Relaxed crystal structures

Hg4SeS3 (P3221), relaxed in r2SCAN+rVV10:
{"group": "P3_221", "cell": {"a": 8.398, "c": 9.6}, "sites": [["Hg", "3a", 0.3608, 0, "2/3"], ["Hg", "3a", 0.8582, 0, "2/3"], ["Hg", "6c", 0.3609, 0.5063, 0.6702], ["S", "3b", 0.2453, 0, "1/6"], ["Se", "3b", 0.752, 0, "1/6"], ["S", "6c", 0.248, 0.4986, 0.1697]]}
